Relaxed structures: Hg0.4375Mg0.5625Se/Zn0.5Cd0.5Se0.5Te0.5 on ZnTe(001)

Each layer is strained to the substrate's lattice, and an alloy is one quasirandom cell.

Bulk Zn0.5Cd0.5Se0.5Te0.5, strained in its (001) plane (8 Cd, 8 Se, 8 Te and 8 Zn atoms), relaxed in r2SCAN+rVV10:
32
Lattice="8.6083 0 0 0 8.6083 0 0 0 12.1559" pbc="T T T"
Cd 4.132 4.352 0.704
Cd 0.151 4.455 0.808
Zn 0.076 8.468 0.912
Cd 4.257 8.568 0.865
Se 6.564 8.429 2.215
Te 6.414 4.439 2.322
Se 2.06 8.573 2.377
Se 2.18 4.333 2.496
Cd 6.508 2.004 3.708
Zn 2.104 2.114 3.675
Zn 2.201 6.495 3.763
Zn 6.396 6.582 3.837
Se 4.272 6.613 5.127
Te 4.184 2.019 5.25
Te 0.02 6.478 5.271
Te 0.123 2.131 5.388
Cd 4.27 4.445 6.654
Zn 4.163 8.467 6.749
Zn 0.031 4.343 6.808
Zn 0.132 8.564 6.87
Te 6.417 8.567 8.162
Te 6.514 4.34 8.316
Se 2.183 8.449 8.259
Te 2.092 4.442 8.413
Cd 2.202 2.005 9.789
Cd 6.381 2.091 9.95
Zn 2.148 6.61 9.918
Cd 6.504 6.522 10.064
Se 4.157 6.518 11.337
Se 0.183 6.624 11.439
Se 4.24 2.108 11.474
Te 0.041 2.021 11.576

A superlattice of the two layers (12 Cd, 10 Hg, 14 Mg, 36 Se, 12 Te and 12 Zn atoms), relaxed in r2SCAN:
96
Lattice="8.6083 0 0 0 8.6083 0 0 0 36.0867" pbc="T T T"
Mg 4.305 4.444 0.669
Hg 8.586 4.371 0.81
Mg 4.288 8.488 0.767
Hg 0.014 8.575 0.86
Se 2.255 4.424 2.236
Se 6.335 4.333 2.265
Se 2.247 8.522 2.326
Se 6.36 8.584 2.308
Hg 2.239 2.199 3.73
Mg 6.439 2.164 3.666
Mg 6.43 6.445 3.739
Mg 2.179 6.444 3.812
Se 8.554 2.223 5.139
Se 8.591 6.355 5.127
Se 4.324 6.454 5.226
Se 4.435 2.165 5.273
Mg 4.324 8.603 6.635
Hg 8.563 8.592 6.618
Mg 4.343 4.32 6.661
Mg 8.598 4.295 6.672
Se 2.174 4.302 8.028
Se 2.206 0.004 8.082
Se 6.463 4.384 8.101
Se 6.377 8.54 8.168
Hg 2.193 2.17 9.64
Hg 6.421 2.179 9.617
Hg 2.23 6.442 9.645
Mg 6.437 6.435 9.639
Se 8.603 2.167 11.14
Se 8.567 6.441 11.057
Se 4.407 6.425 11.219
Se 4.312 2.176 11.273
Mg 4.333 8.593 12.611
Hg 8.552 8.581 12.648
Mg 4.323 4.313 12.701
Hg 8.568 4.335 12.693
Se 2.21 8.536 14.049
Se 2.193 4.354 14.159
Se 6.37 8.603 14.19
Se 6.395 4.298 14.261
Hg 2.109 2.094 15.613
Mg 6.494 2.118 15.634
Mg 2.126 6.493 15.576
Mg 6.462 6.476 15.64
Se 4.262 6.474 16.973
Se 0.025 6.572 17.044
Se 4.36 2.121 17.069
Se 8.561 2.011 17.188
Cd 0.089 4.342 18.512
Cd 4.185 4.324 18.499
Zn 0.026 8.532 18.564
Cd 4.27 8.57 18.593
Se 6.568 8.46 19.959
Se 2.026 8.586 20.044
Te 6.432 4.405 20.13
Se 2.146 4.312 20.183
Zn 2.098 2.103 21.387
Zn 2.174 6.496 21.449
Cd 6.509 1.979 21.516
Zn 6.401 6.597 21.561
Se 4.252 6.619 22.833
Te 4.157 2.018 22.998
Te 0.024 6.478 23.002
Te 0.147 2.119 23.145
Cd 4.261 4.459 24.389
Zn 0.033 4.343 24.545
Zn 4.16 8.462 24.49
Zn 0.138 8.544 24.62
Te 6.419 8.562 25.903
Se 2.184 8.445 26.011
Te 6.514 4.339 26.053
Te 2.085 4.446 26.162
Cd 2.188 2.005 27.539
Cd 6.396 2.091 27.697
Zn 2.137 6.612 27.67
Cd 6.517 6.518 27.812
Se 4.156 6.52 29.069
Se 4.241 2.104 29.205
Se 0.185 6.639 29.217
Te 0.044 2.009 29.354
Cd 4.121 4.35 30.585
Cd 0.17 4.456 30.724
Cd 4.247 8.565 30.755
Zn 0.079 8.469 30.885
Se 6.528 8.434 32.15
Te 6.403 4.459 32.187
Se 2.096 8.576 32.339
Se 2.201 4.346 32.415
Cd 6.446 2.042 33.593
Zn 2.166 2.142 33.63
Zn 2.258 6.486 33.733
Zn 6.316 6.562 33.745
Te 8.591 6.492 35.103
Te 0.091 2.149 35.219
Se 4.291 6.512 35.177
Te 4.213 2.118 35.254
